Relaxed structures: P6/mmm CoSn(0001) on Fm-3m Au(111)

1 cell of CoSn(0001) on 3 of Au(111), with [2-1-10] along [1-21]; the film is strained by −3.7% and −3.7% in the plane and +2.1% along its normal. The learned potential PET-MAD placed the film on the substrate, for up to three pairs of terminations. DFT then relaxed up to 6 Å on each side of the interface, with the rest of the substrate held and the rest of the film rigid, and the same atoms of each slab alone.

The interface (15 Au, 9 Co and 9 Sn atoms), relaxed in r2SCAN+rVV10:
33
Lattice="0 5.0357 0 -4.361 -2.5178 0 0 0 35.84" pbc="T T F"
Au -4.359 -0.842 6.581
Au -2.906 1.676 6.581
Au -1.452 4.194 6.581
Au -2.907 -0.004 9.008
Au -1.454 2.514 9.008
Au 0 5.032 9.008
Au -2.907 -1.679 11.38
Au -1.454 0.839 11.38
Au 0 3.357 11.38
Au -4.352 -0.774 13.74
Au -2.835 1.636 13.737
Au -1.507 4.155 13.741
Au -4.344 2.508 15.865
Au -2.888 -0.008 16.32
Au -1.438 2.503 16.32
Sn -4.332 2.497 18.537
Co -4.34 -0.021 18.599
Co -2.153 1.239 18.596
Co -2.156 3.764 18.599
Sn -2.885 -0.016 20.687
Sn -1.432 2.501 20.686
Co -4.339 -0.017 22.81
Co -2.159 1.242 22.808
Sn -4.339 2.501 22.8
Co -2.159 3.76 22.81
Sn -2.885 -0.018 24.938
Sn -1.433 2.501 24.938
Co -4.34 -0.017 27.056
Co -2.162 1.242 27.056
Sn -4.343 2.5 27.12
Co -2.162 3.759 27.058
Sn -2.886 -0.017 29.261
Sn -1.433 2.5 29.258

The strained slab of P6/mmm CoSn(0001) alone (9 Co and 9 Sn atoms), relaxed in r2SCAN+rVV10:
18
Lattice="0 5.0357 0 -4.361 -2.5178 0 0 0 25.6" pbc="T T F"
Sn -4.352 2.514 7.244
Co -4.338 -0.006 7.723
Co -2.173 1.246 7.722
Co -2.162 3.755 7.723
Sn -2.884 -0.018 9.784
Sn -1.431 2.501 9.784
Co -4.338 -0.018 11.908
Co -2.159 1.241 11.909
Sn -4.34 2.499 11.893
Co -2.158 3.757 11.909
Sn -2.883 -0.02 14.033
Sn -1.43 2.499 14.033
Co -4.338 -0.019 16.151
Co -2.16 1.24 16.151
Sn -4.34 2.499 16.215
Co -2.16 3.757 16.153
Sn -2.884 -0.019 18.356
Sn -1.431 2.499 18.353

The interface (15 Au, 9 Co and 9 Sn atoms), relaxed in r2SCAN+rVV10:
33
Lattice="0 5.0357 0 -4.361 -2.5178 0 0 0 36" pbc="T T F"
Au -4.359 -0.842 6.522
Au -2.906 1.676 6.522
Au -1.452 4.194 6.522
Au -2.907 -0.004 8.95
Au -1.454 2.514 8.95
Au 0 5.032 8.95
Au -2.907 -1.679 11.32
Au -1.454 0.839 11.32
Au 0 3.357 11.32
Au -4.348 -0.836 13.691
Au -2.893 1.678 13.673
Au -1.438 4.199 13.673
Au -4.349 -2.473 16.078
Au -2.922 -0.002 16.078
Au -1.408 2.513 16.084
Sn -1.428 -0.822 18.406
Sn -2.883 1.692 18.407
Sn -4.334 -0.823 20.524
Co -2.156 0.434 20.525
Co -4.335 1.697 20.525
Co -2.151 2.952 20.523
Sn -1.426 -0.823 22.648
Sn -2.88 1.694 22.647
Sn -4.334 -0.823 24.781
Co -2.154 0.435 24.784
Co -4.332 1.695 24.783
Co -2.154 2.953 24.783
Sn -1.425 -0.822 26.906
Sn -2.876 1.695 26.906
Co -2.153 0.434 28.968
Co -4.332 1.7 28.968
Co -2.159 2.954 28.968
Sn -4.335 -0.817 29.434

The strained slab of P6/mmm CoSn(0001) alone (9 Co and 9 Sn atoms), relaxed in r2SCAN+rVV10:
18
Lattice="0 5.0357 0 -4.361 -2.5178 0 0 0 25.6" pbc="T T F"
Sn -2.869 1.696 7.268
Sn -1.414 4.215 7.268
Sn -4.322 -0.821 9.38
Co -2.142 2.956 9.449
Co -2.141 0.438 9.452
Co -4.322 1.697 9.452
Sn -2.868 1.696 11.561
Sn -1.415 4.214 11.562
Sn -4.324 -0.822 13.695
Co -2.143 0.437 13.698
Co -4.321 1.697 13.697
Co -2.143 2.955 13.697
Sn -2.865 1.697 15.819
Sn -1.414 4.215 15.82
Co -2.142 0.436 17.881
Co -4.321 1.702 17.882
Co -2.148 2.956 17.882
Sn -4.325 -0.815 18.348

The interface (15 Au, 9 Co and 9 Sn atoms), relaxed in r2SCAN+rVV10:
33
Lattice="0 5.0357 0 -4.361 -2.5178 0 0 0 38.4" pbc="T T F"
Au -4.359 -0.842 7.076
Au -2.906 1.676 7.076
Au -1.452 4.194 7.076
Au -2.907 -0.004 9.504
Au -1.454 2.514 9.504
Au 0 5.032 9.504
Au -2.907 -1.679 11.874
Au -1.454 0.839 11.874
Au 0 3.357 11.874
Au -4.348 -0.835 14.228
Au -2.893 1.679 14.232
Au -1.444 4.2 14.235
Au -4.344 -2.433 16.638
Au -2.825 -0.029 16.637
Au -1.5 2.489 16.654
Sn -4.33 0.865 18.742
Sn -2.865 -1.64 20.473
Co -0.714 -0.328 20.777
Co -2.81 0.875 20.777
Co -0.718 2.083 20.776
Sn -4.324 0.879 22.854
Sn -1.417 0.88 22.907
Sn -2.874 -1.64 25.001
Co -0.693 -0.381 25.003
Co -2.871 0.879 25.003
Co -0.693 2.137 25.003
Sn -4.325 0.878 27.085
Sn -1.416 0.879 27.17
Co -2.93 0.875 29.228
Co -0.664 2.187 29.226
Co -0.664 4.6 29.229
Sn -2.875 -1.643 29.544
Sn -1.417 0.875 31.285

The strained slab of P6/mmm CoSn(0001) alone (9 Co and 9 Sn atoms), relaxed in r2SCAN+rVV10:
18
Lattice="0 5.0357 0 -4.361 -2.5178 0 0 0 25.6" pbc="T T F"
Sn -4.313 0.888 6.525
Sn -2.859 -1.625 8.252
Co -0.713 -0.308 8.574
Co -2.789 0.892 8.574
Co -0.716 2.086 8.568
Sn -4.314 0.889 10.642
Sn -1.405 0.89 10.718
Sn -2.862 -1.629 12.798
Co -0.681 -0.371 12.8
Co -2.86 0.889 12.8
Co -0.682 2.148 12.8
Sn -4.314 0.889 14.882
Sn -1.404 0.89 14.966
Co -2.919 0.886 17.025
Co -0.653 2.198 17.023
Co -0.652 4.611 17.026
Sn -2.864 -1.632 17.341
Sn -1.405 0.886 19.082
